Relaxed structures from a DFT study of an O vacancy in a stack of orthorhombic Hf0.5Zr0.5O2 between TiN(111) electrodes with 5.6 more O per nm²

They can include metastable forms and reference structures, such as a clean host or a free molecule. Learned potentials proposed many of the starting structures, and made any amorphous part.

A periodic cell (Hf36N60O161Ti80Zr36), relaxed in HSE06:
373
Lattice="15.1531 0 0 0 10.5307 0 -0.4786 1.3889 25.1728" pbc="T T T"
Ti 10.667 2.459 0.031
Ti 10.76 7.769 0.032
Ti 12.246 10.429 0.023
Ti 7.675 2.421 0.077
Ti 1.71 2.501 0.083
Ti 3.216 5.066 0.071
Ti 9.204 5.065 0.051
Ti 12.304 5.185 0.068
Ti 7.694 7.702 0.054
Ti 1.689 7.781 0.085
Ti 3.189 10.323 0.056
Ti 9.228 10.346 0.074
N 1.666 0.735 1.126
N 4.705 0.766 1.127
N 10.739 0.751 1.145
N 13.76 0.849 1.087
N 0.183 3.442 1.097
N 6.184 3.413 1.123
N 12.24 3.443 1.051
N 1.664 6.004 1.117
N 4.703 6.046 1.14
N 10.762 5.992 1.096
N 0.128 8.695 1.086
N 6.194 8.681 1.12
N 12.277 8.697 1.095
N 7.738 0.73 1.17
N 9.179 3.341 1.183
N 3.18 3.392 1.201
N 7.746 5.997 1.155
N 13.769 6.077 1.175
N 9.212 8.611 1.156
N 3.156 8.655 1.193
Ti 6.247 1.611 2.335
Ti 9.241 1.641 2.306
Ti 0.149 1.663 2.296
Ti 3.171 1.675 2.273
Ti 12.262 1.718 2.262
Ti 1.691 4.321 2.316
Ti 7.667 4.319 2.317
Ti 10.716 4.297 2.274
Ti 13.816 4.308 2.251
Ti 0.133 6.921 2.303
Ti 6.257 6.885 2.321
Ti 9.249 6.906 2.294
Ti 3.21 6.963 2.291
Ti 12.269 6.979 2.279
Ti 4.663 9.461 2.345
Ti 1.702 9.587 2.331
Ti 7.686 9.589 2.327
Ti 10.738 9.578 2.274
Ti 13.793 9.586 2.252
Ti 4.687 4.204 2.37
N 1.659 2.546 3.53
N 10.749 2.525 3.537
N 13.774 2.562 3.511
N 0.149 5.176 3.531
N 12.263 5.183 3.52
N 1.652 7.808 3.527
N 10.756 7.791 3.532
N 13.778 7.825 3.522
N 0.145 10.442 3.524
N 12.274 10.456 3.512
N 4.696 2.523 3.568
N 7.71 2.509 3.567
N 6.188 5.138 3.571
N 3.179 5.164 3.553
N 9.204 5.153 3.561
N 4.698 7.79 3.573
N 7.714 7.774 3.561
N 3.18 10.428 3.552
N 6.188 10.402 3.566
N 9.21 10.412 3.559
Ti 1.62 0.786 4.793
Ti 4.664 0.786 4.763
Ti 10.742 0.758 4.79
Ti 13.787 0.78 4.768
Ti 0.114 3.42 4.779
Ti 3.169 3.381 4.838
Ti 6.235 3.376 4.846
Ti 9.265 3.406 4.788
Ti 12.278 3.414 4.773
Ti 4.663 6.045 4.758
Ti 7.684 5.984 4.846
Ti 10.742 6.021 4.786
Ti 13.791 6.042 4.787
Ti 1.626 6.052 4.796
Ti 3.164 8.645 4.838
Ti 6.225 8.644 4.838
Ti 0.106 8.694 4.781
Ti 9.254 8.653 4.781
Ti 12.282 8.682 4.776
Ti 7.685 0.722 4.852
N 0.139 1.692 5.946
N 3.156 1.679 5.918
N 12.251 1.709 5.931
N 1.652 4.331 5.942
N 10.754 4.328 5.899
N 13.761 4.322 5.946
N 3.164 6.944 5.922
N 12.256 6.969 5.931
N 1.655 9.597 5.946
N 10.752 9.595 5.894
N 13.759 9.592 5.943
N 6.169 1.598 6.013
N 9.232 1.65 5.964
N 7.748 4.25 6.017
N 4.68 4.286 5.976
N 6.171 6.861 6.004
N 9.235 6.905 5.966
N 0.147 6.959 5.952
N 7.751 9.518 5.994
N 4.681 9.555 5.971
Ti 1.691 2.583 7.01
Ti 10.738 2.62 7.009
Ti 13.785 2.581 7.036
Ti 3.161 5.243 7.019
Ti 12.209 5.214 6.986
Ti 1.696 7.843 7.012
Ti 13.787 7.846 7.034
Ti 10.745 7.892 6.998
Ti 0.135 10.474 7.04
Ti 3.176 10.511 7.019
Ti 12.218 10.487 6.993
Ti 4.655 2.511 7.106
Ti 7.707 2.48 7.073
Ti 6.17 5.071 7.114
Ti 0.135 5.197 7.051
Ti 9.265 5.155 7.097
Ti 4.668 7.784 7.095
Ti 7.703 7.769 7.056
Ti 6.184 10.327 7.113
Ti 9.258 10.422 7.085
O 10.772 6.168 8.24
O 1.614 0.872 8.308
O 10.738 0.868 8.25
O 3.163 3.498 8.263
O 12.303 3.521 8.306
O 1.623 6.133 8.314
O 3.162 8.765 8.261
O 12.299 8.785 8.292
O 9.309 8.55 8.431
O 4.548 0.636 8.518
O 7.528 0.61 8.496
O 13.973 0.758 8.516
O 6.351 3.219 8.515
O 9.329 3.275 8.51
O -0.044 3.388 8.503
O 7.443 5.841 8.533
O 4.543 5.901 8.512
O 13.983 6.028 8.538
O 6.318 8.485 8.468
O -0.06 8.661 8.529
Hf 0.462 1.762 9.78
Hf 13.407 4.411 9.82
Hf 0.476 7.015 9.788
Hf 13.455 9.636 9.781
Hf 5.865 1.539 9.881
Hf 8.032 4.177 9.888
Hf 5.872 6.805 9.87
Hf 8.07 9.47 9.856
Hf 10.616 1.915 10.016
Hf 3.301 4.552 10.026
Hf 10.6 7.125 10.035
Hf 3.302 9.818 10.026
O 9.294 5.696 10.548
O 12.074 11.026 10.63
O 1.835 3.153 10.66
O 12.065 5.777 10.696
O 1.852 8.417 10.652
O 4.607 3.123 10.765
O 7.245 7.859 10.843
O 4.618 8.385 10.784
O 9.288 11.041 10.762
O 1.906 0.608 10.863
O 11.998 3.213 10.862
O 1.91 5.871 10.872
O 12.055 8.445 10.859
O 6.685 10.465 10.913
O 7.179 2.599 10.957
O 14.494 3.164 11.118
O 6.804 5.317 11.083
O 14.581 5.795 11.149
O 14.534 8.419 11.145
O 9.503 8.605 11.117
O 14.571 11.048 11.123
O 4.435 0.656 11.242
O 9.462 3.231 11.232
O 4.457 5.898 11.218
Zr 13.037 1.891 12.149
Zr 3.083 2.11 12.096
Zr 3.095 7.368 12.093
Zr 10.848 9.961 12.059
Zr 0.915 4.537 12.19
Zr 10.733 4.657 12.213
Zr 13.098 7.162 12.183
Zr 0.909 9.809 12.178
Zr 8.301 6.859 12.34
Zr 8.436 1.669 12.407
Zr 5.501 4.322 12.443
O 10.429 6.672 12.387
Zr 5.441 9.612 12.433
O 1.667 3.056 13.447
O 11.848 3.15 13.407
O 12.402 5.648 13.373
O 2.138 5.836 13.439
O 1.658 8.321 13.435
O 6.838 8.329 13.391
O 11.883 8.472 13.395
O 12.298 10.94 13.408
O 7.022 10.987 13.431
O 2.101 11.103 13.44
O 6.885 3.122 13.471
O 4.332 2.662 13.687
O 4.316 7.93 13.686
O 9.614 10.475 13.664
O 14.203 2.438 13.863
O -0.188 5.063 13.92
O 14.219 7.7 13.879
O -0.236 10.345 13.881
O 9.206 2.506 14.075
O 4.765 5.235 14.082
O 4.684 10.51 14.097
O 9.98 4.996 14.226
O 9.071 7.719 14.177
Hf 10.924 1.578 14.615
Hf 10.876 6.848 14.59
Hf 0.709 1.558 14.713
Hf 5.846 1.625 14.74
Hf 3.049 4.231 14.662
Hf 8.167 4.231 14.734
Hf 13.236 4.193 14.665
Hf 0.738 6.817 14.716
Hf 5.869 6.889 14.703
Hf 3.017 9.495 14.674
Hf 8.089 9.468 14.696
Hf 13.234 9.459 14.68
O 11.869 2.964 15.905
O 7.152 5.641 15.913
O 12.243 5.629 15.893
O 11.86 8.244 15.901
O 12.195 10.86 15.921
O 1.778 2.942 15.958
O 6.81 2.996 16.008
O 2.099 5.573 15.974
O 1.777 8.2 15.967
O 6.783 8.287 15.986
O 2.067 10.838 15.985
O 7.136 10.896 15.966
O 9.836 1.081 16.395
O 4.147 3.699 16.397
O 14.252 3.674 16.441
O 14.262 8.946 16.43
O 4.123 8.975 16.419
O -0.306 1.036 16.463
O 4.777 1.123 16.506
O -0.273 6.314 16.466
O 4.792 6.38 16.5
O 9.882 6.406 16.498
O 9.147 9.043 16.474
O 9.129 3.732 16.568
Zr 13.197 1.947 17.221
Zr 5.772 4.604 17.244
Zr 10.832 4.623 17.154
Zr 8.216 7.244 17.236
Zr 13.198 7.217 17.181
Zr 5.756 9.868 17.25
Zr 10.819 9.861 17.22
Zr 3.121 1.969 17.289
Zr 8.205 1.953 17.256
Zr 0.721 4.579 17.264
Zr 3.144 7.225 17.279
Zr 0.713 9.843 17.297
O 12.202 5.865 18.441
O 11.825 3.232 18.458
O 7.147 5.904 18.493
O 11.846 8.488 18.46
O 12.186 11.135 18.519
O 7.136 11.157 18.529
O 1.759 3.279 18.566
O 6.796 3.276 18.575
O 2.086 5.902 18.567
O 1.774 8.544 18.58
O 6.788 8.54 18.562
O 2.07 11.182 18.576
O 14.242 2.556 18.942
O 9.818 5.179 18.938
O 14.249 7.861 18.93
O 9.165 2.533 19.027
O 4.134 2.604 19.027
O -0.31 5.206 18.981
O 4.727 5.213 18.978
O 9.179 7.839 18.987
O 4.151 7.866 19.021
O -0.305 10.467 19.032
O 4.723 10.491 18.986
O 9.802 10.454 18.976
Hf 13.144 4.295 19.707
Hf 10.872 6.91 19.724
Hf 0.699 1.688 19.816
Hf 5.814 1.688 19.768
Hf 10.846 1.675 19.77
Hf 3.089 4.324 19.837
Hf 8.205 4.304 19.794
Hf 0.691 6.94 19.772
Hf 5.822 6.933 19.755
Hf 13.16 9.53 19.759
Hf 3.126 9.579 19.834
Hf 8.156 9.558 19.8
O 11.84 3.007 21.039
O 12.16 5.632 20.964
O 11.802 8.286 21.018
O 7.095 5.609 21.065
O 7.096 10.888 21.089
O 12.193 10.959 21.134
O 1.713 3.004 21.158
O 6.769 3.006 21.183
O 2.062 5.662 21.18
O 6.794 8.245 21.174
O 1.686 8.283 21.188
O 2.108 10.902 21.172
O 9.702 6.293 21.339
O 14.208 3.66 21.361
O 4.723 6.309 21.401
O -0.365 6.373 21.414
O 14.154 8.989 21.436
O 4.73 11.588 21.421
O 9.734 11.559 21.422
O 9.214 3.658 21.478
O 9.19 8.926 21.494
O -0.313 11.573 21.531
O 4.122 3.675 21.551
O 4.128 8.911 21.557
Zr 8.192 1.959 22.245
Zr 10.805 9.853 22.22
Zr 3.145 1.974 22.253
Zr 13.266 2.09 22.325
Zr 10.828 4.718 22.317
Zr 3.15 7.166 22.29
Zr 8.191 7.152 22.27
Zr 0.592 9.824 22.264
Zr 0.435 4.748 22.378
Zr 5.692 4.721 22.395
Zr 5.676 9.982 22.411
Zr 13.229 7.281 22.512
O 11.691 6.311 23.35
O 14.057 5.529 23.615
O 11.859 3.225 23.727
O 7.004 5.868 23.729
O 11.897 8.861 23.657
O -0.279 3.069 23.842
O 4.221 5.718 23.839
O -0.226 8.411 23.817
O 4.225 10.957 23.847
O 7.128 11.045 23.78
O 5.735 3.22 23.891
O 9.593 5.274 23.855
O 1.448 5.65 23.942
O 5.724 8.494 23.905
O 1.233 10.874 23.936
O 13.329 11.23 23.898
O 8.65 2.825 24.019
O 2.742 2.941 24.005
O 2.732 8.236 23.993
O 8.707 8.154 23.992
O 10.219 10.883 23.983
Ti 13.374 4.007 25.067
Ti -0.382 6.642 25.109
Ti 5.704 6.652 25.133
Ti 13.304 9.139 25.081
Ti -0.324 11.874 25.134
Ti 5.724 11.902 25.13
Ti 4.184 4.001 25.155
Ti 4.164 9.265 25.159

A periodic cell (Hf36N60O161Ti80Zr36, net moment 0.9 μB), relaxed in HSE06:
373
Lattice="15.1531 0 0 0 10.5307 0 -0.4786 1.3889 25.1728" pbc="T T T"
Ti 10.673 2.467 0.028
Ti 10.769 7.775 0.034
Ti 12.257 10.438 0.022
Ti 7.683 2.423 0.079
Ti 1.725 2.509 0.083
Ti 3.223 5.074 0.081
Ti 9.216 5.074 0.056
Ti 12.316 5.192 0.066
Ti 7.705 7.706 0.058
Ti 1.702 7.791 0.089
Ti 3.196 10.326 0.062
Ti 9.234 10.352 0.077
N 1.677 0.741 1.129
N 4.713 0.769 1.132
N 10.746 0.756 1.146
N 13.766 0.851 1.088
N 6.194 3.418 1.127
N 12.25 3.448 1.051
N 0.194 3.451 1.1
N 1.67 6.012 1.12
N 10.773 5.999 1.097
N 4.714 6.053 1.148
N 0.136 8.7 1.087
N 6.205 8.684 1.123
N 12.286 8.703 1.097
N 7.748 0.733 1.175
N 9.186 3.347 1.183
N 3.189 3.396 1.206
N 7.754 6.001 1.157
N 13.78 6.084 1.185
N 9.219 8.615 1.159
N 3.166 8.657 1.202
Ti 6.26 1.614 2.336
Ti 9.245 1.648 2.308
Ti 0.154 1.671 2.285
Ti 3.181 1.682 2.28
Ti 12.271 1.723 2.261
Ti 1.7 4.323 2.321
Ti 7.677 4.323 2.321
Ti 10.727 4.301 2.273
Ti 13.824 4.315 2.256
Ti 0.15 6.931 2.312
Ti 6.265 6.89 2.325
Ti 9.257 6.909 2.295
Ti 3.222 6.964 2.297
Ti 12.279 6.98 2.283
Ti 4.673 9.47 2.344
Ti 1.713 9.589 2.334
Ti 7.697 9.593 2.334
Ti 10.748 9.577 2.272
Ti 13.8 9.594 2.253
Ti 4.697 4.21 2.37
N 10.759 2.529 3.537
N 1.671 2.551 3.533
N 13.784 2.567 3.51
N 0.159 5.182 3.532
N 12.271 5.187 3.522
N 1.663 7.813 3.531
N 10.766 7.794 3.534
N 13.788 7.831 3.523
N 0.155 10.448 3.523
N 12.283 10.461 3.513
N 4.708 2.527 3.571
N 7.721 2.511 3.573
N 6.2 5.141 3.577
N 3.192 5.17 3.558
N 9.215 5.155 3.564
N 4.709 7.794 3.579
N 7.724 7.777 3.568
N 3.19 10.433 3.555
N 6.199 10.403 3.57
N 9.22 10.414 3.561
Ti 1.626 0.793 4.794
Ti 4.677 0.783 4.773
Ti 10.751 0.759 4.785
Ti 13.798 0.787 4.766
Ti 0.131 3.424 4.777
Ti 3.187 3.388 4.839
Ti 9.274 3.406 4.794
Ti 12.289 3.418 4.774
Ti 4.681 6.044 4.771
Ti 10.748 6.025 4.785
Ti 13.8 6.049 4.789
Ti 1.635 6.056 4.801
Ti 6.231 8.638 4.849
Ti 0.119 8.698 4.781
Ti 3.176 8.652 4.842
Ti 9.266 8.653 4.789
Ti 12.294 8.687 4.779
Ti 7.696 0.719 4.859
Ti 6.245 3.374 4.855
Ti 7.695 5.988 4.855
N 0.149 1.695 5.944
N 3.168 1.684 5.92
N 12.261 1.71 5.927
N 1.671 4.336 5.941
N 10.762 4.33 5.898
N 13.774 4.327 5.947
N 3.181 6.952 5.928
N 12.266 6.975 5.932
N 1.668 9.603 5.946
N 10.759 9.594 5.894
N 13.772 9.598 5.942
N 6.182 1.603 6.019
N 9.245 1.646 5.969
N 4.697 4.285 5.982
N 7.758 4.253 6.027
N 6.191 6.864 6.016
N 9.248 6.901 5.971
N 0.159 6.966 5.95
N 7.758 9.52 6.008
N 4.695 9.555 5.974
Ti 1.701 2.589 7.005
Ti 10.755 2.622 7.008
Ti 13.796 2.582 7.027
Ti 0.152 5.209 7.044
Ti 3.178 5.247 7.021
Ti 12.214 5.219 6.986
Ti 1.707 7.849 7.015
Ti 10.76 7.888 7.002
Ti 13.803 7.852 7.031
Ti 0.149 10.478 7.038
Ti 3.19 10.513 7.02
Ti 12.224 10.488 6.985
Ti 4.666 2.513 7.11
Ti 7.722 2.477 7.08
Ti 6.181 5.08 7.12
Ti 9.282 5.154 7.104
Ti 4.689 7.791 7.108
Ti 7.727 7.77 7.063
Ti 6.192 10.342 7.113
Ti 9.276 10.423 7.096
O 1.624 0.878 8.312
O 10.751 0.866 8.257
O 3.173 3.496 8.267
O 12.312 3.513 8.298
O 1.634 6.136 8.319
O 10.761 6.159 8.259
O 3.171 8.767 8.27
O 12.313 8.787 8.285
O 4.554 0.631 8.534
O 7.527 0.605 8.517
O 13.988 0.779 8.523
O 6.373 3.216 8.536
O 9.354 3.268 8.537
O -0.043 3.404 8.52
O 4.558 5.891 8.535
O 14.006 6.043 8.533
O 6.364 8.475 8.515
O 9.347 8.523 8.482
O -0.052 8.676 8.536
O 7.46 5.827 8.576
Hf 0.471 1.758 9.777
Hf 13.463 4.398 9.767
Hf 0.475 7.02 9.784
Hf 13.464 9.653 9.765
Hf 5.877 1.532 9.888
Hf 8.031 4.165 9.898
Hf 5.902 6.784 9.894
Hf 8.044 9.452 9.858
Hf 10.611 1.921 10.004
Hf 3.309 4.556 10.014
Hf 10.59 7.183 10.029
Hf 3.312 9.818 10.024
O 12.1 5.774 10.622
O 12.082 11.055 10.633
O 1.842 3.158 10.66
O 9.306 5.7 10.659
O 1.848 8.421 10.656
O 4.612 3.12 10.77
O 12.016 3.234 10.842
O 4.621 8.378 10.789
O 12.04 8.499 10.828
O 9.291 11.061 10.766
O 1.911 0.606 10.863
O 1.918 5.872 10.869
O 7.261 7.824 10.9
O 6.679 10.444 10.926
O 7.208 2.573 10.961
O 14.504 3.165 11.126
O 6.824 5.276 11.13
O 14.583 5.799 11.15
O 14.511 8.421 11.141
O 14.576 11.054 11.129
O 4.468 5.893 11.229
O 9.473 8.633 11.155
O 4.439 0.654 11.257
O 9.483 3.267 11.257
Zr 13.033 1.899 12.146
Zr 3.079 2.107 12.093
Zr 10.853 4.688 12.062
Zr 3.09 7.367 12.09
Zr 10.845 9.992 12.059
Zr 0.907 4.541 12.175
O 10.65 6.782 12.249
Zr 13.04 7.182 12.158
Zr 0.906 9.806 12.168
Zr 8.463 1.687 12.428
Zr 5.45 4.323 12.45
Zr 8.378 6.884 12.405
Zr 5.439 9.604 12.435
O 1.653 3.053 13.44
O 11.825 3.194 13.395
O 12.356 5.632 13.387
O 2.118 5.837 13.436
O 1.651 8.32 13.434
O 6.862 8.329 13.41
O 11.896 8.522 13.404
O 7.024 11.008 13.442
O 12.292 10.969 13.416
O 2.098 11.099 13.437
O 6.876 3.151 13.479
O 9.493 5.203 13.614
O 4.325 2.658 13.69
O 4.318 7.929 13.681
O 9.598 10.528 13.66
O 14.187 2.431 13.871
O -0.207 5.056 13.904
O 14.192 7.688 13.866
O -0.239 10.339 13.875
O 9.223 2.563 14.084
O 4.733 5.241 14.091
O 9.173 7.837 14.061
O 4.681 10.502 14.099
Hf 10.901 6.878 14.544
Hf 10.909 1.586 14.618
Hf 0.706 1.552 14.707
Hf 5.824 1.619 14.747
Hf 3.023 4.231 14.661
Hf 13.245 4.178 14.67
Hf 0.714 6.817 14.702
Hf 5.844 6.892 14.718
Hf 3.008 9.492 14.671
Hf 8.083 9.495 14.7
Hf 13.243 9.475 14.684
Hf 8.093 4.232 14.758
O 11.865 2.943 15.906
O 7.089 5.611 15.946
O 12.156 5.585 15.854
O 11.849 8.201 15.881
O 12.171 10.838 15.93
O 1.757 2.937 15.958
O 6.787 2.971 16.029
O 2.069 5.57 15.971
O 1.758 8.196 15.966
O 6.807 8.258 15.989
O 2.055 10.833 15.982
O 7.115 10.878 15.979
O 9.779 6.314 16.281
O 14.827 1.024 16.445
O 9.803 1.064 16.377
O 4.124 3.695 16.392
O 14.236 3.669 16.447
O 14.835 6.294 16.435
O 14.251 8.939 16.428
O 4.121 8.966 16.407
O 9.16 9.004 16.444
O 4.757 1.113 16.503
O 9.152 3.72 16.482
O 4.759 6.377 16.509
Zr 13.192 1.933 17.227
Zr 10.821 4.604 17.172
Zr 8.217 7.213 17.237
Zr 13.195 7.216 17.183
Zr 10.794 9.858 17.227
Zr 8.194 1.947 17.262
Zr 3.108 1.967 17.289
Zr 0.709 4.576 17.267
Zr 5.726 4.597 17.275
Zr 3.121 7.226 17.282
Zr 0.705 9.841 17.3
Zr 5.738 9.858 17.263
O 12.17 5.877 18.416
O 11.821 3.24 18.461
O 7.12 5.918 18.506
O 11.842 8.5 18.452
O 12.165 11.144 18.527
O 7.123 11.17 18.532
O 1.749 3.281 18.567
O 6.8 3.29 18.585
O 2.063 5.905 18.565
O 1.762 8.549 18.586
O 6.785 8.546 18.568
O 2.056 11.184 18.575
O 14.24 2.554 18.934
O 9.759 5.226 18.859
O 9.199 7.851 18.938
O 14.24 7.862 18.915
O 4.137 2.613 19.01
O 9.184 2.566 18.985
O -0.333 5.216 18.965
O 4.702 5.219 18.991
O 4.144 7.873 19.012
O -0.324 10.472 19.017
O 4.71 10.493 18.983
O 9.771 10.47 18.954
Hf 13.143 4.29 19.712
Hf 10.87 6.919 19.735
Hf 0.69 1.686 19.82
Hf 5.804 1.692 19.777
Hf 10.832 1.678 19.78
Hf 8.194 4.317 19.807
Hf 0.676 6.944 19.781
Hf 5.805 6.942 19.77
Hf 13.15 9.534 19.763
Hf 3.121 9.575 19.844
Hf 8.146 9.556 19.808
Hf 3.071 4.32 19.851
O 12.119 5.605 20.932
O 11.846 2.989 21.039
O 11.805 8.279 21.016
O 7.071 5.598 21.073
O 7.079 10.875 21.088
O 12.178 10.947 21.138
O 1.714 2.995 21.154
O 6.773 2.995 21.183
O 2.042 5.657 21.175
O 6.799 8.231 21.177
O 1.679 8.277 21.194
O 2.098 10.896 21.172
O 9.671 6.263 21.302
O 14.212 3.656 21.351
O 4.7 6.309 21.405
O -0.39 6.367 21.407
O 14.161 8.987 21.423
O 9.708 11.539 21.404
O 4.714 11.584 21.415
O 9.227 3.638 21.452
O 4.118 3.668 21.549
O 9.2 8.898 21.469
O -0.322 11.569 21.526
O 4.125 8.905 21.557
Zr 10.796 9.846 22.226
Zr 8.181 1.949 22.253
Zr 3.137 1.969 22.262
Zr 13.268 2.092 22.337
Zr 10.823 4.711 22.323
Zr 8.188 7.134 22.28
Zr 3.13 7.155 22.305
Zr 0.589 9.826 22.273
Zr 5.673 4.728 22.415
Zr 0.422 4.753 22.391
Zr 5.662 9.982 22.426
Zr 13.244 7.307 22.552
O 11.69 6.312 23.338
O 14.063 5.537 23.621
O 11.86 3.23 23.721
O 7 5.876 23.728
O 11.907 8.87 23.651
O -0.278 3.074 23.835
O 9.575 5.284 23.832
O 4.227 5.714 23.842
O -0.226 8.414 23.811
O 4.231 10.958 23.847
O 7.135 11.054 23.772
O 5.74 3.219 23.892
O 1.466 5.668 23.926
O 5.73 8.496 23.909
O 1.242 10.884 23.931
O 13.339 11.23 23.896
O 8.659 2.829 24.013
O 2.749 2.947 24.006
O 2.739 8.245 23.996
O 8.715 8.16 23.983
O 10.222 10.888 23.976
Ti 13.382 4.011 25.079
Ti -0.382 6.646 25.122
Ti 5.709 6.657 25.143
Ti 13.305 9.144 25.092
Ti -0.317 11.879 25.14
Ti 5.736 11.909 25.138
Ti 4.193 4 25.167
Ti 4.17 9.27 25.168
